Relaxed crystal structures

Sr4Bi6O19 (I23), relaxed in HSE06:
{"group": "I23", "cell": {"a": 9.727}, "sites": [["Sr", "8c", 0.1423, 0.1423, 0.1423], ["Bi", "12e", 0.1651, 0.5, 0], ["O", "2a", 0, 0, 0], ["O", "12d", 0.3591, 0, 0], ["O", "24f", -0.0033, 0.2854, 0.6738]]}

BaSrO2 (P4/mmm), relaxed in HSE06:
{"group": "P4/mmm", "cell": {"a": 3.793, "c": 5.358}, "sites": [["Ba", "1a", 0, 0, 0], ["Sr", "1d", 0.5, 0.5, 0.5], ["O", "1c", 0.5, 0.5, 0], ["O", "1b", 0, 0, 0.5]]}

BaSr(O2)2 (P4/mmm), relaxed in HSE06:
{"group": "P4/mmm", "cell": {"a": 3.688, "c": 6.78}, "sites": [["Ba", "1a", 0, 0, 0], ["Sr", "1d", 0.5, 0.5, 0.5], ["O", "2h", 0.5, 0.5, 0.108], ["O", "2g", 0, 0, 0.3922]]}

Sr7PbO8 (Fm-3m), relaxed in HSE06:
{"group": "Fm-3m", "cell": {"a": 10.321}, "sites": [["Pb", "4a", 0, 0, 0], ["Sr", "4b", 0.5, 0.5, 0.5], ["Sr", "24d", 0, 0.25, 0.25], ["O", "8c", 0.25, 0.25, 0.25], ["O", "24e", 0.2536, 0, 0]]}

Y3BiO6 (Ia-3), relaxed in HSE06:
{"group": "Ia-3", "cell": {"a": 10.713}, "sites": [["Bi", "8b", 0.25, 0.25, 0.25], ["Y", "24d", -0.0317, 0, 0.25], ["O", "48e", 0.3946, 0.1476, 0.3821]]}

SrHgO2 (R-3m), relaxed in HSE06:
{"group": "R-3m", "cell": {"a": 3.852, "c": 19.027}, "sites": [["Hg", "3a", 0, 0, 0], ["Sr", "3b", 0, 0, 0.5], ["O", "6c", 0, 0, 0.1028]]}

Sr4PbO5 (I4/m), relaxed in HSE06:
{"group": "I4/m", "cell": {"a": 8.167, "c": 5.157}, "sites": [["Pb", "2a", 0, 0, 0], ["Sr", "8h", 0.2003, 0.3979, 0], ["O", "2b", 0, 0, 0.5], ["O", "8h", 0.306, 0.1029, 0]]}

Sr2Mo3O8 (R3m), relaxed in HSE06:
{"group": "R3m", "cell": {"a": 5.83, "c": 17.475}, "sites": [["Sr", "3a", 0, 0, 0.157], ["Sr", "3a", 0, 0, 0.8484], ["Mo", "9b", 0.4807, 0.5193, 0.01], ["O", "3a", 0, 0, 0.4257], ["O", "3a", 0, 0, 0.62], ["O", "9b", 0.8211, 0.1789, 0.0701], ["O", "9b", 0.1786, 0.8214, 0.9389]]}

Zn2Mo3O8 (P63mc), no spin, relaxed in HSE06:
{"group": "P6_3mc", "cell": {"a": 5.741, "c": 9.973}, "sites": [["Zn", "2b", "1/3", "2/3", 0.9489], ["Zn", "2b", "1/3", "2/3", 0.5148], ["Mo", "6c", 0.1449, 0.8551, 0.2499], ["O", "2a", 0, 0, 0.3899], ["O", "2b", "1/3", "2/3", 0.1452], ["O", "6c", 0.488, 0.512, 0.3637], ["O", "6c", 0.166, 0.834, 0.6349]]}

BiSc3O6 (Ia-3), relaxed in HSE06:
{"group": "Ia-3", "cell": {"a": 10.149}, "sites": [["Bi", "8b", 0.25, 0.25, 0.25], ["Sc", "24d", -0.0272, 0, 0.25], ["O", "48e", 0.4032, 0.1434, 0.3824]]}
